Relaxed structures from a DFT study of these cases:
- an O vacancy with added N near the interface of amorphous Al2O3 on amorphous SiO2
- an O vacancy near the interface of amorphous Al2O3 on amorphous SiO2

They can include metastable forms and reference structures, such as a clean host or a free molecule. Learned potentials proposed many of the starting structures, and made any amorphous part.

A periodic cell (Al52NO147Si35, charge +1), relaxed in r2SCAN:
235
Lattice="11 0 0 0 11 0 0 0 24.3453" pbc="T T T"
Al 5.281 0.999 0.11
Al 2.369 8.319 0.059
Al 2.431 2.909 0.188
O 2.867 6.301 0.244
O 1.003 1.912 0.345
Si 7.095 7.423 0.261
O 4.172 8.655 0.349
Si 8.856 5.142 0.433
O 4.025 2.178 0.53
Al 5.944 4.829 0.584
O 2.346 10.231 0.581
Al 0.86 0.17 0.716
Al 10.477 2.792 0.782
O 9.382 1.522 1.07
O 7.587 4.341 1.159
O 6.013 6.555 1.184
Al 9.827 7.713 1.288
O 8.065 8.275 1.293
Al 3.804 9.973 1.57
O 5.084 0.163 1.708
O 9.489 5.984 1.704
O 1.856 7.939 1.722
O 2.53 3.664 1.847
Al 2.365 6.26 1.985
O 5.356 4.134 2.092
Al 4.092 2.962 2.193
O 10.857 3.522 2.341
Al 8.411 1.227 2.415
O 0.642 10.839 2.483
O 10.507 8.55 2.617
O 7.43 10.811 2.74
Al 5.395 6.787 2.915
Al 7.384 9.072 2.851
Al 1.266 9.154 2.872
O 7.009 2.242 3.039
Al 7.029 4.086 2.97
Al 10.325 5.104 3.044
O 1.148 5.529 2.998
O 5.764 8.468 3.002
Al 5.868 0.826 3.207
O 3.075 9.809 3.157
Al 1.382 3.705 3.35
O 3.671 6.4 3.267
O 4.342 1.931 3.596
O 9.541 1.352 3.821
O 8.655 4.204 3.756
Al 0.251 0.795 3.883
O 6.348 5.636 3.924
O 1.499 2.001 4.017
O 8.373 8.463 4.138
O 10.032 6.358 4.223
Al 10.193 8.074 4.362
O 2.805 4.017 4.478
O 1.002 8.542 4.535
Al 3.859 10.203 4.66
O 5.527 10.872 4.702
Al 9.439 2.859 4.759
Al 3.082 2.204 4.917
O 10.87 3.957 4.873
Al 3.07 5.7 4.868
Al 9.317 5.376 5.445
O 0.137 10.821 5.411
O 2.89 0.408 5.52
O 3.577 8.743 5.639
Al 6.29 5.946 5.734
Al 8.005 8.272 5.871
O 4.406 5.661 6.043
Al 1.872 8.288 6.006
O 8.034 6.387 6.098
O 1.993 6.541 6.132
O 8.116 10.174 6.072
Al 6.573 0.045 6.171
O 10.14 1.907 6.227
O 8.784 3.83 6.227
O 6.159 7.748 6.175
O 9.851 8.137 6.189
Al 9.572 0.208 6.265
Al 1.505 0.077 6.549
O 7.132 1.604 6.559
O 3.567 2.697 6.6
O 6.255 4.295 6.567
Al 10.716 3.637 6.784
O 10.513 5.511 6.871
Al 4.785 8.563 6.885
Al 4.568 4.109 6.954
Al 7.446 3.17 7.135
O 5.645 10.056 7.238
O 1.398 3.988 7.403
O 1.666 9.491 7.38
Al 1.273 5.762 7.6
Al 9.78 7.01 7.638
O 1.361 1.345 7.759
O 9.861 0.038 8.021
Al 2.5 2.793 8.161
O 10.101 3.124 8.472
O 0.374 7.118 8.481
O 8.715 8.308 8.455
O 4.038 8.76 8.513
Al 10.757 1.484 8.586
O 4.393 3.699 8.698
O 8.749 5.866 8.806
O 7.396 3.502 8.916
O 2.597 5.728 8.948
Al 2.47 9.416 9.027
Al 5.709 9.7 9.002
Al 8.894 9.95 9.051
O 7.285 10.548 9.274
Al 9.028 4.2 9.39
Al 7.822 7.208 9.499
O 5.039 0.179 9.74
O 6.247 8.045 9.7
Al 5.831 3.776 9.767
O 1.982 2.738 9.898
O 2.488 10.882 10.012
N 1.709 5.561 10.247
Al 0.635 7.067 10.232
O 10.956 1.037 10.288
O 5.503 5.374 10.421
O 1.901 8.339 10.377
Al 6.674 0.746 10.52
Al 3.647 5.45 10.459
O 9.556 9.941 10.651
Al 1.703 1.268 10.882
O 8.337 1.279 10.913
O 9.819 4.226 10.931
O 5.944 2.514 11.043
Si 9.674 0.433 11.21
O 7.761 6.792 11.2
O 10.271 7.362 11.206
Al 4.065 10.866 11.168
Al 1.478 3.952 11.265
O 4.005 7.008 11.267
Al 5.868 7.088 11.283
O 3.315 4.125 11.725
Si 2.884 8.103 11.734
O 3.657 9.429 12.027
O 5.843 10.99 11.954
O 3.15 1.068 12.102
O 0.964 2.394 12.216
O 7.607 4.068 12.223
Si 9.051 7.135 12.209
Si 9.195 4.344 12.423
Si 6.443 3.049 12.571
O 0.91 5.027 12.553
O 10.181 0.62 12.73
O 6.034 7.884 12.836
O 1.945 7.465 12.859
O 9.277 5.804 13.092
O 8.601 8.324 13.194
Si 10.788 2.014 13.329
O 5.31 3.928 13.321
Si 3.699 4.051 13.337
O 9.742 3.215 13.407
Si 6.132 0.323 13.521
O 6.877 1.778 13.472
Si 1.61 6.027 13.584
Si 3.269 1.143 13.755
Si 7.107 8.5 13.861
O 3.055 5.357 14.037
O 3.124 2.725 14.078
O 4.696 0.562 14.218
O 6.95 10.114 14.156
O 2.15 0.226 14.448
O 0.632 6.359 14.796
O 0.169 1.745 14.861
O 7.042 7.786 15.303
Si 1.067 0.623 15.602
O 0.234 10.364 16.12
Si 10.938 6.506 16.234
O 10.318 7.991 16.432
O 9.744 5.434 16.472
O 1.845 1.287 16.823
Si 6.828 7.847 16.903
O 5.361 7.253 17.246
Si 10.657 9.346 17.245
O 1.091 6.258 17.323
O 7.019 9.419 17.372
O 8.089 1.191 17.616
O 7.769 6.74 17.612
O 1.642 3.704 17.689
Si 8.801 5.517 17.801
O 3.141 8.249 17.907
O 8.148 4.015 17.997
O 9.404 9.992 18.009
Si 1.835 2.182 18.15
Si 7.921 10.595 18.103
Si 1.816 5.196 18.279
O 3.381 5.625 18.27
Si 4.17 7.054 18.291
O 0.676 9.005 18.435
Si 7.962 2.515 18.618
O 3.257 1.992 18.903
O 9.724 6.043 19.033
Si 2.172 8.963 18.977
O 0.705 1.631 19.2
O 2.656 10.466 19.2
O 6.48 2.287 19.27
O 7.281 10.778 19.596
O 1.086 5.185 19.736
O 4.659 7.214 19.846
Si 3.304 0.735 19.93
O 9.018 2.386 19.868
Si 6.306 0.947 20.189
O 4.809 0.381 20.258
Si 10.642 5.678 20.319
O 2.287 8.103 20.351
Si 0.747 1.312 20.808
O 9.685 4.64 21.1
Si 3.613 7.491 21.06
O 2.326 1.103 21.196
Si 9.564 3.067 21.247
O 10.869 0.05 21.285
O 10.972 6.748 21.45
O 0.07 2.555 21.581
O 6.586 1.337 21.705
O 3.306 6.179 21.942
O 4.287 8.587 22.04
O 9.874 8.887 22.159
O 8.589 2.731 22.489
Si 10.035 10.435 22.548
Si 10.977 7.802 22.655
O 8.584 0.11 22.761
Si 7.688 1.443 22.864
O 1.488 8.295 22.95
O 2.429 4.056 23.287
Si 3.382 5.34 23.314
Si 5.016 9.136 23.335
O 5.027 10.711 23.363
O 6.456 8.399 23.532
O 4.919 4.885 23.594
O 7.954 6.222 23.907
O 10.786 10.466 23.962
O 10.464 7.303 24.113
O 6.846 1.674 24.229
O 9.951 4.179 24.197

A periodic cell (Al52NO147Si35, charge -1), relaxed in r2SCAN:
235
Lattice="11 0 0 0 11 0 0 0 24.3453" pbc="T T T"
Al 5.329 0.933 0.146
Al 2.379 8.325 0.096
Al 2.475 2.848 0.16
O 2.836 6.268 0.219
Si 7.13 7.369 0.284
O 1.033 1.872 0.389
Si 8.885 5.091 0.434
O 4.194 8.609 0.368
O 4.055 2.104 0.525
Al 5.967 4.771 0.59
O 2.412 10.208 0.607
Al 0.91 0.117 0.769
Al 10.493 2.732 0.849
O 7.618 4.296 1.138
O 9.39 1.474 1.151
O 6.052 6.491 1.19
Al 9.849 7.703 1.326
O 8.085 8.246 1.306
O 5.13 0.106 1.734
O 9.557 5.964 1.657
O 1.844 7.905 1.742
Al 3.849 9.903 1.652
O 2.587 3.64 1.78
Al 2.349 6.211 1.97
O 5.399 4.053 2.072
Al 4.127 2.905 2.206
O 10.873 3.472 2.397
O 0.62 10.722 2.496
Al 8.468 1.223 2.556
O 10.523 8.44 2.711
O 7.474 10.783 2.788
Al 5.376 6.717 2.927
Al 7.378 9.039 2.882
Al 7.079 4.059 3.015
Al 10.296 5.076 3.034
O 1.165 5.429 3.003
O 5.755 8.409 2.955
Al 1.278 9.059 3.004
O 7.043 2.217 3.097
Al 1.454 3.574 3.238
O 3.654 6.315 3.201
O 3.077 9.748 3.209
Al 5.897 0.787 3.266
O 4.391 1.891 3.611
O 8.708 4.334 3.682
Al 0.278 0.731 3.886
O 9.603 1.337 3.921
O 1.599 1.864 3.863
O 6.282 5.556 3.942
O 8.334 8.366 4.156
O 10.094 6.233 4.323
O 2.786 3.883 4.421
Al 10.206 7.954 4.457
O 1.004 8.51 4.678
Al 3.867 10.107 4.745
O 5.519 10.767 4.682
Al 2.913 5.598 4.794
Al 3.111 2.14 4.938
Al 9.488 2.397 5.333
O 10.93 3.399 5.308
Al 9.046 5.201 5.346
O 0.142 10.839 5.443
O 2.927 0.393 5.551
O 3.598 8.687 5.682
Al 6.127 5.896 5.786
O 4.294 5.512 5.889
O 1.731 6.316 5.883
O 7.885 6.357 5.947
Al 7.769 8.173 5.865
O 8.436 3.605 6.032
Al 2.002 8.046 6.161
O 9.746 8.314 6.239
O 7.899 10.009 6.154
Al 6.405 10.955 6.259
O 5.983 7.603 6.409
Al 9.611 10.429 6.444
Al 1.529 0.013 6.549
O 9.455 1.276 6.689
O 6.514 1.593 6.66
O 3.535 2.692 6.714
O 6.149 4.396 6.829
O 10.17 5.517 6.752
Al 0.05 4.067 6.912
Al 7.219 3.052 7.123
Al 4.439 4.183 7.054
Al 4.507 8.338 7.213
O 5.491 9.909 7.259
O 1.679 9.488 7.405
O 1.668 4.28 7.537
O 1.195 1.418 7.586
Al 9.793 6.986 7.651
O 3.08 7.255 7.696
Al 1.867 6.017 8.011
Al 2.34 2.732 8.105
O 10.082 10.546 8.17
Al 10.475 1.369 8.261
O 10.211 3.203 8.293
O 0.378 7.028 8.47
O 8.741 8.213 8.553
O 8.643 5.791 8.765
O 7.419 3.371 8.912
O 4.365 4.143 8.868
O 4.073 9.084 8.944
Al 5.701 9.821 9.014
Al 2.386 9.408 9.068
Al 8.898 9.808 9.234
Al 9.046 4.147 9.267
O 7.322 10.578 9.28
Al 7.737 7.116 9.459
O 5.083 0.422 9.686
O 6.256 8.075 9.69
O 2.047 2.749 9.836
Al 5.934 3.884 9.786
N 1.994 5.571 9.911
O 2.382 10.942 9.971
O 10.834 1.154 10.114
Al 0.751 6.927 10.235
Al 3.807 5.422 10.373
O 1.865 8.333 10.432
Al 6.682 0.853 10.48
O 5.703 5.462 10.511
Al 1.59 1.329 10.777
O 9.774 4.255 10.846
O 9.479 10.009 10.842
O 8.318 1.407 10.899
Al 4.003 10.926 11.001
O 5.952 2.627 11.072
Al 1.615 4.099 11.098
Si 9.657 0.562 11.16
O 7.835 6.907 11.195
O 4.065 7.014 11.246
O 10.39 7.372 11.188
Al 5.915 7.18 11.29
O 3.391 4.176 11.707
Si 2.954 8.133 11.693
O 5.896 0.014 11.885
O 3.703 9.488 11.934
O 3.126 1.088 12.031
O 0.995 2.52 12.101
Si 9.14 7.206 12.162
O 7.629 4.135 12.307
Si 9.219 4.414 12.361
O 0.989 5.149 12.412
Si 6.461 3.107 12.595
O 10.247 0.763 12.655
O 2.094 7.524 12.914
O 6.086 7.94 12.858
O 9.349 5.864 13.038
Si 10.866 2.143 13.245
O 8.688 8.357 13.208
Si 3.719 4.053 13.319
Si 6.16 0.34 13.443
O 9.826 3.338 13.378
O 5.328 3.958 13.385
O 6.885 1.807 13.465
Si 1.666 6.07 13.525
Si 3.294 1.13 13.66
Si 7.188 8.556 13.84
O 3.143 2.707 14.027
O 4.716 0.549 14.144
O 3.043 5.324 14.055
O 7.004 10.166 14.13
O 2.189 0.225 14.414
O 0.656 6.364 14.739
O 0.258 1.834 14.779
O 7.109 7.844 15.299
Si 1.101 0.679 15.524
O 0.238 10.44 16.066
Si 10.983 6.542 16.173
O 10.378 8.034 16.381
O 9.785 5.482 16.463
O 1.851 1.318 16.788
Si 6.873 7.892 16.883
Si 10.705 9.397 17.183
O 1.13 6.299 17.28
O 5.411 7.29 17.252
O 7.051 9.464 17.366
O 8.144 1.235 17.597
O 7.815 6.791 17.611
O 1.676 3.744 17.666
Si 8.851 5.572 17.792
O 3.196 8.294 17.907
O 8.201 4.064 17.996
O 9.449 10.02 17.969
Si 1.866 2.215 18.106
Si 7.971 10.635 18.072
Si 1.846 5.24 18.243
O 3.414 5.664 18.241
Si 4.213 7.087 18.286
O 0.729 9.054 18.376
Si 8.014 2.556 18.601
O 3.297 2.012 18.843
O 9.764 6.099 19.032
Si 2.206 8.991 18.968
O 0.749 1.686 19.182
O 2.675 10.494 19.222
O 6.532 2.324 19.252
O 7.339 10.816 19.568
O 1.12 5.236 19.705
O 4.678 7.219 19.85
Si 3.346 0.779 19.898
O 9.066 2.415 19.85
O 4.855 0.416 20.2
Si 6.355 0.975 20.159
Si 10.682 5.719 20.315
O 2.31 8.112 20.333
Si 0.8 1.365 20.79
O 9.721 4.667 21.074
Si 3.623 7.484 21.068
O 2.386 1.184 21.166
Si 9.592 3.097 21.239
O 10.947 0.086 21.256
O 0.011 6.759 21.474
O 0.099 2.588 21.573
O 6.625 1.336 21.678
O 3.316 6.154 21.925
O 4.311 8.563 22.052
O 9.951 8.932 22.11
O 8.589 2.769 22.458
Si 10.111 10.475 22.526
O 8.662 0.161 22.724
Si 0.025 7.843 22.663
Si 7.716 1.459 22.848
O 1.547 8.304 22.947
O 2.477 4 23.253
Si 3.394 5.314 23.309
Si 5.047 9.084 23.364
O 5.111 10.658 23.369
O 6.476 8.324 23.539
O 4.936 4.881 23.596
O 8.015 6.195 23.904
O 10.866 10.497 23.93
O 10.492 7.402 24.123
O 6.862 1.667 24.198
O 9.989 4.111 24.225

A periodic cell (Al52NO147Si35, net moment 1 μB), relaxed in r2SCAN:
235
Lattice="11 0 0 0 11 0 0 0 24.3453" pbc="T T T"
Al 2.355 8.375 0.048
Al 5.272 1.011 0.127
Al 2.44 2.928 0.186
O 2.828 6.335 0.198
O 1.008 1.934 0.329
Si 7.113 7.444 0.264
Si 8.858 5.154 0.415
O 4.163 8.679 0.357
O 4.028 2.198 0.542
Al 5.932 4.844 0.572
O 2.349 10.266 0.592
Al 0.857 0.203 0.733
Al 10.483 2.815 0.774
O 9.378 1.551 1.051
O 7.578 4.356 1.117
O 6.025 6.567 1.161
Al 9.838 7.71 1.288
O 8.082 8.285 1.3
Al 3.801 9.987 1.602
O 5.079 0.183 1.721
O 9.502 5.982 1.686
O 1.844 7.986 1.708
O 2.534 3.697 1.824
Al 2.337 6.292 1.938
O 5.356 4.154 2.08
Al 4.086 2.992 2.221
O 10.889 3.54 2.32
Al 8.428 1.255 2.417
O 0.632 10.892 2.498
O 10.501 8.57 2.606
O 7.436 10.841 2.718
Al 5.415 6.794 2.901
Al 7.395 9.105 2.858
Al 1.246 9.199 2.869
O 7.015 2.267 3.024
Al 7.034 4.112 2.951
O 1.147 5.56 2.992
O 5.783 8.477 2.97
Al 10.307 5.094 3.061
O 3.676 6.437 3.149
Al 5.874 0.859 3.22
O 3.057 9.868 3.183
Al 1.397 3.722 3.331
O 4.359 1.975 3.628
O 8.672 4.204 3.678
O 9.554 1.393 3.812
Al 0.269 0.866 3.911
O 6.383 5.648 3.909
O 1.542 2.044 4.051
O 9.991 6.374 4.208
O 8.387 8.547 4.165
O 2.816 4.074 4.42
Al 10.183 8.087 4.364
O 0.969 8.614 4.526
Al 3.055 5.772 4.743
Al 3.847 10.29 4.687
O 5.538 10.876 4.689
Al 9.36 2.876 4.791
O 10.816 3.949 4.887
Al 3.134 2.339 5.007
Al 9.26 5.393 5.444
O 0.181 10.907 5.449
O 2.957 0.52 5.605
O 3.547 8.815 5.638
O 4.42 5.827 5.821
Al 6.253 6.027 5.75
Al 8.012 8.325 5.9
O 1.928 6.561 5.981
Al 1.85 8.316 5.981
O 8.562 3.861 6.146
O 8.01 6.451 6.07
O 8.114 10.272 6.122
Al 6.537 0.116 6.195
O 10.033 1.954 6.249
O 6.172 7.842 6.171
O 9.869 8.164 6.2
Al 9.614 0.23 6.32
O 6.854 1.747 6.527
Al 1.551 0.12 6.587
O 3.555 2.967 6.677
Al 10.712 3.673 6.82
O 10.447 5.488 6.82
O 6.092 4.61 6.945
Al 4.764 8.597 6.874
Al 7.228 3.292 7.14
Al 4.318 4.579 7.226
O 5.619 10.098 7.245
O 1.656 9.502 7.379
O 1.356 4.016 7.515
Al 1.529 5.777 7.566
Al 9.846 6.972 7.628
O 1.363 1.379 7.784
O 9.897 0.045 8.072
Al 2.524 2.818 8.242
O 3.258 5.739 8.237
O 0.492 7.016 8.437
O 10.084 3.112 8.483
O 8.786 8.279 8.474
O 4.036 8.781 8.511
Al 10.784 1.502 8.668
O 8.769 5.826 8.782
O 7.367 3.415 8.955
O 4.25 3.623 8.966
Al 2.455 9.379 9.028
Al 5.712 9.684 8.995
Al 8.916 9.928 9.075
O 7.297 10.522 9.28
Al 8.985 4.158 9.387
Al 7.828 7.163 9.454
O 6.263 8.012 9.652
O 5.044 0.152 9.764
Al 5.818 3.686 9.836
O 1.902 2.658 9.95
O 2.469 10.827 10.034
Al 3.64 5.351 10.085
Al 0.665 6.932 10.208
N 1.705 5.415 10.288
O 1.887 8.257 10.338
O 10.934 0.984 10.354
O 5.565 5.327 10.358
Al 6.671 0.699 10.551
O 9.541 9.888 10.692
Al 1.685 1.195 10.933
O 9.742 4.164 10.944
O 8.321 1.218 10.985
O 5.959 2.445 11.12
O 3.991 6.893 11.09
O 7.777 6.739 11.154
Al 5.848 6.985 11.205
O 10.297 7.29 11.167
Al 4.06 10.795 11.173
Si 9.656 0.372 11.268
Al 1.515 3.875 11.335
Si 2.92 7.983 11.644
O 3.321 4.058 11.747
O 3.695 9.307 11.957
O 5.829 10.926 11.975
O 3.136 0.968 12.137
Si 9.06 7.078 12.157
O 0.966 2.312 12.282
O 7.583 4.026 12.336
Si 9.174 4.297 12.448
Si 6.44 2.977 12.646
O 0.917 4.919 12.649
O 10.16 0.56 12.793
O 1.999 7.358 12.797
O 6.017 7.766 12.785
O 9.29 5.771 13.081
O 8.585 8.266 13.143
Si 3.698 3.995 13.336
Si 10.771 1.962 13.37
O 9.738 3.174 13.435
O 5.305 3.845 13.394
Si 6.115 0.243 13.541
O 6.872 1.691 13.536
Si 1.65 5.97 13.598
Si 3.263 1.09 13.781
Si 7.085 8.403 13.803
O 3.121 2.667 14.1
O 3.078 5.298 14.083
O 6.914 10.007 14.149
O 4.681 0.482 14.247
O 2.138 0.185 14.492
O 0.678 6.396 14.796
O 0.14 1.709 14.911
O 7.037 7.697 15.259
Si 1.062 0.603 15.635
Si 10.962 6.501 16.221
O 0.242 10.341 16.168
O 10.309 7.969 16.446
O 9.784 5.408 16.459
O 1.838 1.282 16.852
Si 6.846 7.806 16.855
O 5.374 7.25 17.239
O 1.11 6.269 17.323
Si 10.66 9.313 17.271
O 7.059 9.383 17.313
O 8.118 1.158 17.608
O 7.777 6.697 17.577
O 1.665 3.72 17.693
Si 8.825 5.491 17.776
O 3.173 8.282 17.916
O 8.177 3.985 17.975
O 9.415 9.956 18.052
Si 7.93 10.558 18.082
Si 1.841 2.198 18.16
Si 1.833 5.212 18.283
O 3.395 5.651 18.288
Si 4.192 7.075 18.294
O 0.683 8.956 18.454
Si 7.982 2.487 18.602
O 3.265 2.003 18.91
O 9.731 6.033 19.015
Si 2.182 8.969 18.985
O 0.71 1.673 19.223
O 6.494 2.257 19.241
O 2.613 10.488 19.214
O 7.254 10.735 19.558
O 1.097 5.201 19.737
O 4.692 7.238 19.846
Si 3.298 0.745 19.935
O 9.026 2.376 19.863
O 4.802 0.364 20.236
Si 6.304 0.918 20.161
Si 10.649 5.692 20.309
O 2.316 8.112 20.354
Si 0.753 1.327 20.826
O 9.7 4.643 21.084
Si 3.64 7.5 21.06
O 2.336 1.131 21.208
Si 9.553 3.074 21.244
O 10.899 0.043 21.284
O 10.963 6.774 21.435
O 0.046 2.545 21.611
O 6.594 1.301 21.674
O 3.31 6.176 21.91
O 4.306 8.584 22.056
O 9.867 8.906 22.172
O 8.538 2.772 22.459
Si 10.052 10.454 22.555
O 8.613 0.154 22.75
Si 10.982 7.823 22.65
Si 7.678 1.459 22.847
O 1.49 8.338 22.925
O 2.429 4.063 23.269
Si 3.369 5.358 23.297
Si 5.02 9.155 23.354
O 5.016 10.731 23.364
O 4.905 4.912 23.584
O 6.467 8.436 23.55
O 7.983 6.261 23.89
O 10.801 10.485 23.968
O 10.495 7.319 24.112
O 6.828 1.689 24.202
O 9.948 4.188 24.171

A periodic cell (Al52NO147Si35, charge +3, net moment 2 μB), relaxed in r2SCAN:
235
Lattice="11 0 0 0 11 0 0 0 24.3453" pbc="T T T"
Al 5.284 1.011 0.139
Al 2.419 8.301 0.08
Al 2.451 2.935 0.234
Si 7.097 7.407 0.246
O 2.894 6.306 0.266
O 1.035 1.919 0.363
Si 8.864 5.131 0.424
O 4.215 8.653 0.369
O 4.038 2.196 0.566
Al 5.955 4.817 0.59
O 2.388 10.211 0.585
Al 0.92 0.172 0.703
Al 10.504 2.796 0.782
O 9.375 1.544 1.024
O 7.606 4.339 1.169
O 6.03 6.543 1.187
Al 9.815 7.729 1.274
O 8.061 8.275 1.272
Al 3.842 9.957 1.605
O 5.085 0.19 1.741
O 9.532 5.989 1.67
O 1.876 7.929 1.738
O 2.555 3.685 1.9
Al 2.39 6.248 2.01
O 5.377 4.138 2.111
Al 4.113 2.966 2.236
O 10.886 3.533 2.338
Al 8.426 1.228 2.383
O 0.661 10.847 2.458
O 10.508 8.564 2.593
O 7.439 10.822 2.72
Al 7.367 9.085 2.815
Al 5.413 6.793 2.919
Al 1.272 9.159 2.862
Al 7.041 4.094 2.975
Al 10.363 5.125 3.018
O 1.178 5.53 3.047
O 5.742 8.488 2.958
O 7.048 2.252 3.062
Al 5.893 0.843 3.233
O 3.064 9.84 3.175
O 3.696 6.392 3.291
Al 1.394 3.701 3.405
O 4.382 1.97 3.664
O 9.581 1.357 3.763
O 8.672 4.236 3.753
Al 0.287 0.81 3.854
O 6.367 5.648 3.95
O 1.552 1.993 4.049
O 8.353 8.452 4.093
O 10.029 6.36 4.208
Al 10.179 8.081 4.333
O 0.987 8.539 4.517
O 2.813 4.022 4.567
Al 9.422 2.834 4.722
Al 3.86 10.236 4.671
O 5.532 10.865 4.701
O 10.88 3.899 4.871
Al 3.09 5.716 4.889
Al 3.125 2.239 4.995
Al 9.241 5.36 5.368
O 0.166 10.836 5.38
O 2.946 0.455 5.593
O 3.563 8.756 5.616
Al 6.29 5.97 5.753
Al 7.975 8.321 5.823
Al 1.865 8.306 5.98
O 8.083 10.21 6.021
O 4.402 5.726 6.1
O 8.052 6.416 6.144
O 1.984 6.558 6.136
O 6.16 7.772 6.107
O 9.818 8.195 6.15
Al 6.535 0.059 6.192
Al 9.586 0.145 6.229
O 10.033 1.87 6.221
O 8.748 3.82 6.184
Al 1.51 0.072 6.534
O 6.975 1.637 6.612
O 6.251 4.35 6.635
Al 10.65 3.618 6.744
O 3.571 2.778 6.785
O 10.44 5.508 6.802
Al 4.777 8.544 6.849
Al 7.431 3.175 7.128
Al 4.572 4.216 7.078
O 5.635 10.025 7.237
O 1.333 4.039 7.387
O 1.655 9.49 7.357
Al 1.117 5.792 7.482
Al 9.656 6.996 7.545
O 1.264 1.346 7.715
O 9.833 10.982 7.99
Al 2.304 2.763 8.125
O 0.29 7.129 8.4
O 8.659 8.285 8.422
O 10.124 3.12 8.451
O 4.024 8.694 8.474
Al 10.667 1.442 8.561
O 8.769 5.862 8.843
O 7.503 3.482 8.911
O 4.536 4.115 8.875
Al 2.473 9.383 8.988
Al 5.693 9.652 8.996
Al 8.868 9.916 9.033
O 2.382 5.585 9.249
O 7.265 10.504 9.271
Al 9.104 4.203 9.402
Al 7.813 7.198 9.523
O 5.023 0.139 9.721
O 6.225 8.003 9.704
Al 6.061 3.822 9.844
O 1.981 2.731 9.882
O 2.454 10.839 9.971
N 1.347 5.448 10.166
Al 0.485 7.144 10.152
O 10.933 1.021 10.257
Al 3.94 5.249 10.306
O 1.891 8.231 10.278
Al 6.658 0.704 10.506
O 5.749 5.353 10.616
O 9.565 9.903 10.616
Al 1.687 1.226 10.845
O 8.329 1.234 10.886
O 9.909 4.219 10.945
O 5.974 2.484 11.016
O 4.003 6.87 11.114
Al 4.059 10.814 11.143
Si 9.665 0.393 11.191
O 7.796 6.861 11.233
Al 1.412 3.903 11.336
Al 5.893 7.081 11.324
O 10.284 7.408 11.29
O 3.272 4.189 11.646
Si 2.908 7.981 11.611
O 3.703 9.3 11.869
O 5.826 10.972 11.949
O 3.129 1.005 12.065
O 0.95 2.331 12.203
O 7.659 4.014 12.161
Si 9.052 7.152 12.27
Si 9.233 4.33 12.43
Si 6.476 3.021 12.549
O 10.166 0.574 12.714
O 0.919 4.938 12.671
O 1.969 7.382 12.752
O 6.008 7.871 12.871
O 9.278 5.787 13.105
O 5.317 3.915 13.237
Si 10.771 1.959 13.329
Si 3.712 4.071 13.27
O 8.59 8.321 13.266
O 9.746 3.179 13.403
Si 6.12 0.318 13.515
O 6.891 1.76 13.463
Si 1.647 6.013 13.6
Si 3.258 1.147 13.713
Si 7.081 8.499 13.894
O 3.11 2.74 13.974
O 3.115 5.371 14.015
O 4.684 0.586 14.197
O 6.917 10.11 14.175
O 2.149 0.23 14.419
O 0.702 6.429 14.813
O 0.148 1.704 14.86
O 7.014 7.783 15.331
Si 1.085 0.61 15.592
O 0.28 10.345 16.135
Si 10.974 6.522 16.24
O 9.782 5.439 16.456
O 10.327 7.99 16.465
O 1.878 1.294 16.794
Si 6.844 7.851 16.927
O 1.112 6.265 17.346
O 5.389 7.25 17.301
Si 10.679 9.35 17.26
O 7.044 9.417 17.401
O 8.091 1.194 17.615
O 7.801 6.74 17.614
O 1.658 3.708 17.675
Si 8.825 5.506 17.772
O 3.143 8.207 17.921
O 8.155 4.014 17.957
O 9.431 10.014 18.019
Si 1.863 2.185 18.12
Si 7.942 10.6 18.114
Si 1.844 5.189 18.28
O 3.412 5.603 18.29
Si 4.19 7.031 18.328
O 0.688 9.009 18.464
Si 7.973 2.526 18.596
O 3.276 1.992 18.892
O 9.732 5.998 19.033
Si 2.191 8.957 18.983
O 0.721 1.637 19.168
O 2.705 10.458 19.159
O 6.504 2.298 19.281
O 7.315 10.793 19.614
O 1.119 5.178 19.743
O 9.039 2.428 19.845
Si 3.328 0.73 19.908
O 4.666 7.214 19.881
Si 6.325 0.952 20.192
O 4.831 0.387 20.266
Si 10.679 5.681 20.307
O 2.298 8.123 20.373
Si 0.766 1.316 20.766
O 9.743 4.65 21.13
Si 3.62 7.504 21.089
O 2.328 1.068 21.168
Si 9.578 3.076 21.234
O 10.826 0.092 21.251
O 10.986 6.782 21.417
O 0.082 2.543 21.571
O 6.599 1.364 21.709
O 3.306 6.192 21.968
O 4.274 8.615 22.064
O 9.922 8.926 22.121
O 8.597 2.733 22.468
Si 10.043 10.479 22.545
Si 0.01 7.819 22.633
O 8.583 0.116 22.779
Si 7.69 1.456 22.884
O 1.513 8.28 22.974
O 2.428 4.069 23.32
Si 3.398 5.341 23.331
Si 5.042 9.142 23.347
O 5.082 10.718 23.386
O 6.47 8.376 23.504
O 4.93 4.874 23.601
O 7.963 6.206 23.898
O 10.831 10.506 23.93
O 10.422 7.362 24.068
O 6.845 1.704 24.239
O 9.96 4.168 24.181
